Relaxed structures from a DFT study of Pd on Mo's site at the 1/2⟨111⟩ edge dislocation in Mo (Im-3m)

They can include metastable forms and reference structures, such as a clean host or a free molecule. Learned potentials proposed many of the starting structures, and made any amorphous part.

The defect in the dipole's cell (Mo608Pd), relaxed in PBEsol with the first 428 atoms held:
609
Lattice="39.4671 0 0 0.48 30.9928 -2.5555 0 0 7.6665" pbc="T T T"
Mo 0.737 15.525 -1.279
Mo 19.166 15.548 -1.276
Mo 3.352 15.666 -1.283
Mo 16.553 15.688 -1.271
Mo 5.978 15.79 -1.285
Mo 13.926 15.808 -1.269
Mo 8.623 15.868 -1.281
Mo 11.278 15.875 -1.274
Mo 3.249 20.169 -1.292
Mo 16.651 20.191 -1.264
Mo 5.921 20.255 -1.288
Mo 8.605 20.305 -1.281
Mo 11.294 20.31 -1.274
Mo 13.979 20.27 -1.267
Mo 3.116 24.606 -1.279
Mo 16.776 24.633 -1.279
Mo 5.853 24.684 -1.278
Mo 8.585 24.732 -1.278
Mo 11.314 24.739 -1.277
Mo 14.043 24.704 -1.277
Mo 39.632 28.833 -1.274
Mo 19.711 28.874 -1.284
Mo 2.982 28.958 -1.275
Mo 16.897 29.002 -1.282
Mo 5.782 29.067 -1.276
Mo 8.563 29.141 -1.276
Mo 14.105 29.103 -1.283
Mo 11.332 29.156 -1.281
Mo 7.921 9.15 -0.061
Mo 0.536 0.027 -0.001
Mo 17.433 0.123 -0.001
Mo 3.369 0.162 -0.002
Mo 6.193 0.287 -0.003
Mo 14.602 0.259 -0.001
Mo 8.998 0.365 -0.001
Mo 11.792 0.355 -0.001
Mo 26 4.092 0.002
Mo 28.751 4.053 -0.001
Mo 31.499 4.063 -0.003
Mo 34.255 4.121 -0.004
Mo 23.237 4.174 0.003
Mo 37.024 4.211 -0.005
Mo 0.342 4.321 -0.009
Mo 20.457 4.281 0.006
Mo 3.151 4.448 -0.015
Mo 17.654 4.41 0.012
Mo 6.005 4.602 -0.018
Mo 14.806 4.567 0.015
Mo 11.882 4.737 0
Mo 8.942 4.756 -0.001
Mo 26.061 8.509 -0.007
Mo 28.769 8.474 -0.003
Mo 31.477 8.481 0.001
Mo 34.185 8.527 0.005
Mo 23.36 8.578 -0.009
Mo 36.887 8.604 0.007
Mo 20.668 8.673 -0.008
Mo 39.581 8.703 0.005
Mo 2.783 8.817 0
Mo 17.996 8.785 -0.003
Mo 15.368 8.926 0.015
Mo 5.402 8.957 -0.021
Mo 10.372 9.237 0.008
Mo 36.768 13.08 0.011
Mo 20.845 13.179 -0.012
Mo 39.395 13.207 0.009
Mo 2.541 13.349 0.006
Mo 18.233 13.32 -0.008
Mo 5.145 13.5 0.004
Mo 15.631 13.474 -0.004
Mo 7.76 13.626 0.002
Mo 13.021 13.609 -0.001
Mo 10.391 13.67 0
Mo 2.426 17.883 -0.013
Mo 18.353 17.864 0.012
Mo 5.066 17.995 -0.012
Mo 15.719 17.981 0.014
Mo 7.724 18.072 -0.007
Mo 10.396 18.096 0.002
Mo 13.065 18.064 0.01
Mo 2.286 22.367 -0.008
Mo 15.813 22.448 0.007
Mo 18.508 22.36 0.006
Mo 4.986 22.452 -0.007
Mo 7.693 22.509 -0.004
Mo 10.401 22.529 0.001
Mo 13.109 22.507 0.004
Mo 2.124 26.756 0.004
Mo 18.688 26.756 -0.007
Mo 4.898 26.854 0.002
Mo 7.657 26.924 0.001
Mo 10.407 26.95 0
Mo 13.156 26.926 -0.003
Mo 15.914 26.857 -0.004
Mo 35.763 30.797 -0.001
Mo 21.696 30.924 -0.001
Mo 38.594 30.931 -0.001
Mo 12.836 9.119 0.058
Mo 4.847 6.682 1.25
Mo 7.726 6.818 1.226
Mo 30.587 1.847 1.276
Mo 25.041 1.926 1.281
Mo 27.819 1.855 1.279
Mo 33.362 1.905 1.274
Mo 22.242 2.038 1.281
Mo 36.157 2.006 1.274
Mo 38.969 2.127 1.272
Mo 19.421 2.17 1.283
Mo 2.33 2.26 1.269
Mo 16.58 2.319 1.285
Mo 5.179 2.408 1.269
Mo 8.033 2.543 1.271
Mo 13.721 2.477 1.281
Mo 10.875 2.571 1.279
Mo 25.12 6.316 1.276
Mo 27.85 6.268 1.276
Mo 30.578 6.262 1.276
Mo 33.309 6.298 1.277
Mo 22.385 6.396 1.278
Mo 36.044 6.367 1.277
Mo 19.643 6.496 1.283
Mo 38.785 6.46 1.275
Mo 2.066 6.567 1.267
Mo 16.886 6.612 1.296
Mo 14.068 6.742 1.31
Mo 11.056 6.852 1.3
Mo 27.882 10.699 1.27
Mo 30.571 10.69 1.277
Mo 33.258 10.725 1.284
Mo 22.534 10.842 1.262
Mo 25.2 10.752 1.264
Mo 35.934 10.801 1.29
Mo 38.594 10.906 1.29
Mo 1.764 11.03 1.288
Mo 19.887 10.957 1.265
Mo 17.268 11.093 1.27
Mo 4.369 11.178 1.281
Mo 14.681 11.264 1.281
Mo 6.945 11.353 1.271
Mo 12.107 11.42 1.286
Mo 9.524 11.462 1.274
Mo 20.036 15.499 1.276
Mo 1.608 15.573 1.275
Mo 17.425 15.642 1.284
Mo 4.225 15.71 1.271
Mo 6.857 15.822 1.271
Mo 14.804 15.772 1.287
Mo 9.509 15.879 1.276
Mo 12.163 15.86 1.284
Mo 1.477 20.097 1.264
Mo 4.138 20.201 1.263
Mo 14.872 20.248 1.29
Mo 17.538 20.157 1.291
Mo 6.814 20.276 1.27
Mo 9.502 20.311 1.276
Mo 12.19 20.302 1.284
Mo 1.288 24.542 1.279
Mo 4.029 24.635 1.277
Mo 17.689 24.604 1.276
Mo 6.765 24.704 1.276
Mo 9.495 24.739 1.278
Mo 12.223 24.732 1.278
Mo 14.953 24.684 1.278
Mo 20.653 28.828 1.27
Mo 1.106 28.876 1.282
Mo 3.917 28.997 1.28
Mo 17.833 28.961 1.272
Mo 6.712 29.097 1.28
Mo 12.255 29.145 1.275
Mo 15.033 29.074 1.272
Mo 9.486 29.154 1.278
Mo 37.95 4.246 2.55
Mo 1.275 4.361 2.545
Mo 4.096 4.495 2.539
Mo 6.971 4.659 2.537
Mo 26.964 8.493 2.55
Mo 21.564 8.639 2.547
Mo 24.26 8.552 2.547
Mo 6.254 9.014 2.521
Mo 8.748 9.203 2.507
Mo 21.718 13.135 2.542
Mo 19.102 13.271 2.546
Mo 0.676 17.796 2.544
Mo 3.303 17.923 2.542
Mo 5.95 18.025 2.544
Mo 3.185 22.398 2.547
Mo 5.887 22.475 2.549
Mo 19.617 26.718 2.547
Mo 1.48 0.072 2.554
Mo 18.378 0.075 2.554
Mo 4.312 0.206 2.554
Mo 15.544 0.216 2.554
Mo 7.13 0.321 2.553
Mo 12.727 0.331 2.556
Mo 9.93 0.373 2.554
Mo 24.16 4.143 2.558
Mo 26.917 4.074 2.557
Mo 29.666 4.051 2.554
Mo 32.417 4.078 2.552
Mo 35.176 4.148 2.552
Mo 21.386 4.243 2.561
Mo 18.592 4.365 2.566
Mo 15.761 4.51 2.57
Mo 12.871 4.684 2.567
Mo 9.923 4.78 2.555
Mo 29.671 8.472 2.554
Mo 32.38 8.492 2.558
Mo 35.087 8.55 2.561
Mo 37.787 8.635 2.562
Mo 1.008 8.739 2.56
Mo 18.882 8.746 2.551
Mo 3.665 8.86 2.552
Mo 16.235 8.876 2.562
Mo 13.665 9.045 2.599
Mo 11.18 9.222 2.593
Mo 37.646 13.12 2.566
Mo 0.801 13.253 2.564
Mo 3.409 13.399 2.561
Mo 16.498 13.422 2.551
Mo 6.015 13.547 2.559
Mo 13.892 13.569 2.553
Mo 8.635 13.652 2.557
Mo 11.269 13.661 2.556
Mo 19.227 17.82 2.566
Mo 16.6 17.945 2.569
Mo 13.952 18.041 2.567
Mo 8.614 18.086 2.55
Mo 11.287 18.092 2.56
Mo 16.712 22.421 2.562
Mo 8.596 22.52 2.553
Mo 11.304 22.526 2.557
Mo 14.012 22.491 2.56
Mo 39.732 26.682 2.562
Mo 3.05 26.791 2.558
Mo 16.837 26.826 2.55
Mo 5.819 26.882 2.557
Mo 8.574 26.938 2.556
Mo 11.323 26.948 2.554
Mo 14.074 26.907 2.552
Mo 36.706 30.841 2.555
Mo 22.642 30.876 2.555
Mo 39.539 30.976 2.555
Mo 28.742 1.844 3.833
Mo 25.969 1.896 3.836
Mo 31.511 1.86 3.83
Mo 34.292 1.935 3.829
Mo 23.177 1.997 3.836
Mo 37.092 2.045 3.829
Mo 20.364 2.124 3.837
Mo 0.443 2.17 3.827
Mo 3.277 2.308 3.824
Mo 17.53 2.267 3.84
Mo 14.674 2.425 3.839
Mo 6.132 2.458 3.825
Mo 8.98 2.568 3.826
Mo 11.822 2.555 3.837
Mo 26.031 6.296 3.831
Mo 28.759 6.262 3.831
Mo 31.488 6.269 3.831
Mo 34.22 6.318 3.832
Mo 23.297 6.366 3.832
Mo 36.957 6.397 3.832
Mo 0.233 6.494 3.828
Mo 20.558 6.461 3.835
Mo 2.987 6.605 3.816
Mo 17.809 6.572 3.845
Mo 5.788 6.724 3.801
Mo 8.73 6.847 3.791
Mo 26.093 10.73 3.821
Mo 28.778 10.691 3.827
Mo 31.467 10.697 3.834
Mo 34.152 10.747 3.842
Mo 23.421 10.809 3.817
Mo 36.823 10.834 3.845
Mo 20.767 10.916 3.819
Mo 39.476 10.945 3.845
Mo 18.138 11.045 3.824
Mo 2.636 11.076 3.842
Mo 5.231 11.236 3.833
Mo 15.54 11.203 3.832
Mo 7.805 11.399 3.826
Mo 12.967 11.376 3.841
Mo 10.387 11.468 3.835
Mo 39.334 15.478 3.833
Mo 2.48 15.62 3.828
Mo 18.296 15.595 3.837
Mo 15.679 15.732 3.841
Mo 5.101 15.752 3.825
Mo 7.739 15.848 3.828
Mo 13.045 15.837 3.841
Mo 10.394 15.881 3.835
Mo 2.362 20.134 3.819
Mo 18.423 20.121 3.846
Mo 5.028 20.23 3.821
Mo 15.762 20.221 3.846
Mo 7.709 20.293 3.827
Mo 10.398 20.313 3.834
Mo 13.085 20.288 3.841
Mo 2.202 24.575 3.833
Mo 18.602 24.572 3.83
Mo 4.942 24.661 3.832
Mo 7.675 24.72 3.832
Mo 10.405 24.741 3.833
Mo 13.133 24.72 3.833
Mo 15.864 24.66 3.832
Mo 38.689 28.789 3.839
Mo 2.045 28.918 3.836
Mo 18.771 28.919 3.827
Mo 4.851 29.034 3.835
Mo 15.964 29.04 3.828
Mo 7.638 29.122 3.835
Mo 13.179 29.128 3.829
Mo 10.409 29.159 3.832
Mo 15.018 6.695 3.86
Mo 12.106 6.833 3.881
Mo 19.324 0.027 5.11
Mo 2.425 0.117 5.11
Mo 5.254 0.248 5.109
Mo 16.488 0.17 5.109
Mo 8.065 0.348 5.109
Mo 13.663 0.298 5.111
Mo 10.86 0.369 5.109
Mo 25.081 4.116 5.113
Mo 27.834 4.061 5.111
Mo 30.582 4.054 5.108
Mo 33.335 4.097 5.107
Mo 22.313 4.207 5.115
Mo 36.099 4.179 5.106
Mo 19.526 4.322 5.119
Mo 38.878 4.283 5.103
Mo 2.211 4.403 5.099
Mo 5.047 4.546 5.093
Mo 16.71 4.458 5.126
Mo 13.843 4.626 5.127
Mo 7.948 4.712 5.099
Mo 10.895 4.772 5.108
Mo 25.16 8.528 5.103
Mo 27.866 8.482 5.106
Mo 30.574 8.474 5.11
Mo 33.283 8.508 5.114
Mo 22.462 8.607 5.102
Mo 35.988 8.576 5.117
Mo 19.774 8.708 5.104
Mo 38.685 8.668 5.117
Mo 1.898 8.776 5.114
Mo 17.114 8.829 5.112
Mo 4.54 8.907 5.101
Mo 14.512 8.981 5.139
Mo 7.095 9.082 5.061
Mo 9.574 9.234 5.087
Mo 22.594 13.093 5.096
Mo 19.972 13.224 5.099
Mo 38.521 13.163 5.121
Mo 1.672 13.3 5.119
Mo 4.277 13.45 5.115
Mo 17.365 13.37 5.104
Mo 14.762 13.523 5.107
Mo 6.886 13.59 5.114
Mo 12.146 13.64 5.111
Mo 9.513 13.667 5.112
Mo 1.55 17.84 5.099
Mo 17.478 17.906 5.124
Mo 4.184 17.96 5.098
Mo 14.837 18.013 5.123
Mo 6.836 18.051 5.101
Mo 9.504 18.094 5.109
Mo 12.177 18.081 5.118
Mo 1.388 22.334 5.103
Mo 4.085 22.426 5.103
Mo 17.611 22.392 5.118
Mo 6.79 22.494 5.105
Mo 9.499 22.527 5.11
Mo 12.207 22.519 5.113
Mo 14.913 22.471 5.117
Mo 1.196 26.72 5.116
Mo 3.974 26.824 5.113
Mo 17.761 26.792 5.105
Mo 6.739 26.905 5.112
Mo 9.491 26.947 5.111
Mo 12.239 26.94 5.108
Mo 14.993 26.884 5.107
Mo 23.587 30.829 5.11
Mo 37.65 30.886 5.111
Mo 20.75 30.972 5.11
Mo 12.011 9.179 5.168
Mo 6.746 6.771 6.35
Mo 29.665 1.842 6.388
Mo 26.895 1.872 6.391
Mo 32.435 1.88 6.385
Mo 24.11 1.959 6.391
Mo 35.223 1.969 6.385
Mo 21.304 2.08 6.392
Mo 38.03 2.085 6.383
Mo 1.385 2.214 6.382
Mo 18.477 2.218 6.394
Mo 4.227 2.357 6.38
Mo 15.628 2.372 6.396
Mo 7.084 2.505 6.384
Mo 12.77 2.521 6.391
Mo 9.927 2.575 6.386
Mo 24.209 6.34 6.387
Mo 26.94 6.28 6.386
Mo 29.668 6.26 6.387
Mo 32.398 6.281 6.387
Mo 35.132 6.341 6.387
Mo 21.472 6.427 6.389
Mo 37.871 6.428 6.387
Mo 1.149 6.53 6.381
Mo 18.727 6.533 6.397
Mo 3.913 6.644 6.367
Mo 15.956 6.653 6.412
Mo 13.098 6.794 6.433
Mo 9.837 6.851 6.375
Mo 26.987 10.712 6.378
Mo 29.674 10.688 6.385
Mo 32.363 10.709 6.392
Mo 24.31 10.779 6.374
Mo 35.044 10.772 6.399
Mo 21.649 10.878 6.373
Mo 37.71 10.868 6.401
Mo 0.888 10.987 6.401
Mo 19.011 11 6.377
Mo 3.505 11.125 6.396
Mo 16.403 11.146 6.383
Mo 6.089 11.297 6.385
Mo 13.826 11.325 6.396
Mo 8.665 11.438 6.381
Mo 11.248 11.452 6.396
Mo 29.682 19.527 -1.28
Mo 27.104 19.634 -1.294
Mo 32.26 19.621 -1.265
Mo 24.532 19.797 -1.284
Mo 34.834 19.773 -1.274
Mo 37.433 19.928 -1.286
Mo 21.933 19.953 -1.272
Mo 0.595 20.057 -1.291
Mo 19.305 20.083 -1.266
Mo 27.976 24.145 -1.335
Mo 25.056 24.308 -1.315
Mo 22.262 24.428 -1.296
Mo 37.091 24.398 -1.26
Mo 19.515 24.539 -1.283
Mo 39.842 24.508 -1.275
Mo 28.261 28.435 -1.285
Mo 31.09 28.425 -1.271
Mo 33.941 28.545 -1.272
Mo 25.408 28.569 -1.285
Mo 22.546 28.733 -1.287
Mo 36.799 28.698 -1.27
Mo 31.362 24.135 -1.219
Mo 34.294 24.286 -1.241
Mo 28.87 21.778 -0.085
Mo 26.405 21.956 -0.066
Mo 28.787 12.91 -0.006
Mo 31.459 12.917 0.003
Mo 26.121 12.959 -0.014
Mo 34.123 12.977 0.01
Mo 23.473 13.055 -0.016
Mo 28.8 17.344 -0.003
Mo 31.44 17.343 -0.005
Mo 26.184 17.44 0
Mo 34.053 17.465 -0.002
Mo 23.574 17.575 -0.001
Mo 36.66 17.606 -0.004
Mo 20.97 17.727 0.007
Mo 39.27 17.75 -0.01
Mo 33.803 21.997 0.038
Mo 23.832 22.125 -0.015
Mo 36.407 22.144 0.005
Mo 21.188 22.254 0
Mo 39.065 22.262 -0.006
Mo 30.155 26.19 0.008
Mo 27.225 26.297 -0.017
Mo 33.108 26.35 0.019
Mo 24.311 26.493 -0.022
Mo 35.984 26.514 0.019
Mo 21.482 26.636 -0.014
Mo 38.802 26.643 0.009
Mo 30.145 30.622 0
Mo 27.352 30.663 -0.003
Mo 32.942 30.68 0.002
Mo 24.534 30.781 -0.002
Mo 31.298 21.804 0.147
Mo 25.997 24.273 1.222
Mo 27.908 15.142 1.269
Mo 30.563 15.126 1.278
Mo 25.267 15.228 1.266
Mo 33.214 15.184 1.284
Mo 35.845 15.295 1.282
Mo 22.647 15.357 1.27
Mo 38.463 15.431 1.279
Mo 30.556 19.521 1.265
Mo 27.976 19.603 1.282
Mo 25.39 19.736 1.265
Mo 33.123 19.661 1.296
Mo 35.698 19.83 1.276
Mo 22.802 19.905 1.279
Mo 20.183 20.041 1.287
Mo 38.308 19.972 1.267
Mo 29.031 24.074 1.257
Mo 32.401 24.187 1.34
Mo 35.241 24.326 1.306
Mo 23.186 24.389 1.254
Mo 38.013 24.437 1.288
Mo 20.429 24.504 1.269
Mo 29.204 28.414 1.274
Mo 26.361 28.515 1.271
Mo 32.037 28.451 1.285
Mo 34.896 28.598 1.284
Mo 23.497 28.681 1.268
Mo 37.747 28.745 1.285
Mo 27.007 12.938 2.544
Mo 24.353 13.019 2.54
Mo 27.049 17.391 2.549
Mo 37.529 17.656 2.549
Mo 27.179 21.916 2.452
Mo 24.686 22.073 2.531
Mo 0.491 22.298 2.55
Mo 28.205 26.228 2.548
Mo 25.271 26.435 2.532
Mo 22.42 26.59 2.539
Mo 29.677 12.907 2.552
Mo 32.348 12.932 2.561
Mo 35.005 13.009 2.566
Mo 29.68 17.331 2.553
Mo 32.313 17.38 2.557
Mo 24.441 17.526 2.553
Mo 34.924 17.508 2.554
Mo 21.839 17.678 2.56
Pd 29.683 21.712 2.55
Mo 34.677 22.05 2.58
Mo 22.073 22.214 2.554
Mo 37.29 22.187 2.556
Mo 19.404 22.325 2.559
Mo 31.138 26.218 2.561
Mo 34.076 26.411 2.579
Mo 36.928 26.558 2.57
Mo 28.285 30.639 2.554
Mo 31.073 30.631 2.557
Mo 25.477 30.736 2.553
Mo 33.878 30.714 2.557
Mo 32.189 21.898 2.658
Mo 28.795 15.129 3.827
Mo 31.45 15.137 3.836
Mo 26.146 15.193 3.822
Mo 34.094 15.216 3.84
Mo 23.519 15.311 3.825
Mo 36.718 15.339 3.837
Mo 20.905 15.451 3.829
Mo 28.809 19.527 3.843
Mo 31.389 19.592 3.826
Mo 26.242 19.678 3.812
Mo 33.976 19.715 3.843
Mo 23.668 19.853 3.832
Mo 36.564 19.88 3.829
Mo 21.058 19.997 3.841
Mo 39.184 20.015 3.821
Mo 26.945 24.201 3.772
Mo 24.11 24.35 3.804
Mo 21.342 24.467 3.822
Mo 38.927 24.473 3.84
Mo 30.146 28.411 3.836
Mo 27.313 28.466 3.825
Mo 32.989 28.495 3.839
Mo 24.451 28.627 3.825
Mo 35.849 28.649 3.841
Mo 21.598 28.781 3.825
Mo 30.298 24.076 3.853
Mo 33.348 24.253 3.89
Mo 36.167 24.362 3.856
Mo 28.071 21.817 4.961
Mo 27.895 12.92 5.102
Mo 30.567 12.908 5.111
Mo 25.235 12.986 5.096
Mo 33.235 12.952 5.119
Mo 35.887 13.044 5.122
Mo 30.561 17.341 5.109
Mo 27.921 17.351 5.112
Mo 33.178 17.426 5.107
Mo 25.31 17.481 5.109
Mo 22.706 17.627 5.113
Mo 35.791 17.556 5.108
Mo 38.398 17.703 5.103
Mo 20.099 17.773 5.12
Mo 25.563 22.019 5.074
Mo 35.531 22.1 5.125
Mo 22.955 22.171 5.104
Mo 38.175 22.227 5.109
Mo 20.297 22.29 5.115
Mo 29.189 26.194 5.103
Mo 32.12 26.281 5.127
Mo 26.238 26.37 5.091
Mo 23.364 26.544 5.091
Mo 35.037 26.466 5.132
Mo 37.867 26.601 5.124
Mo 20.547 26.678 5.1
Mo 29.214 30.625 5.111
Mo 26.415 30.698 5.108
Mo 32.005 30.65 5.113
Mo 34.819 30.755 5.112
Mo 30.501 21.775 5.185
Mo 32.964 21.934 5.179
Mo 29.679 15.12 6.386
Mo 27.026 15.162 6.38
Mo 32.333 15.154 6.393
Mo 24.393 15.268 6.379
Mo 34.969 15.254 6.394
Mo 21.776 15.403 6.383
Mo 37.591 15.384 6.392
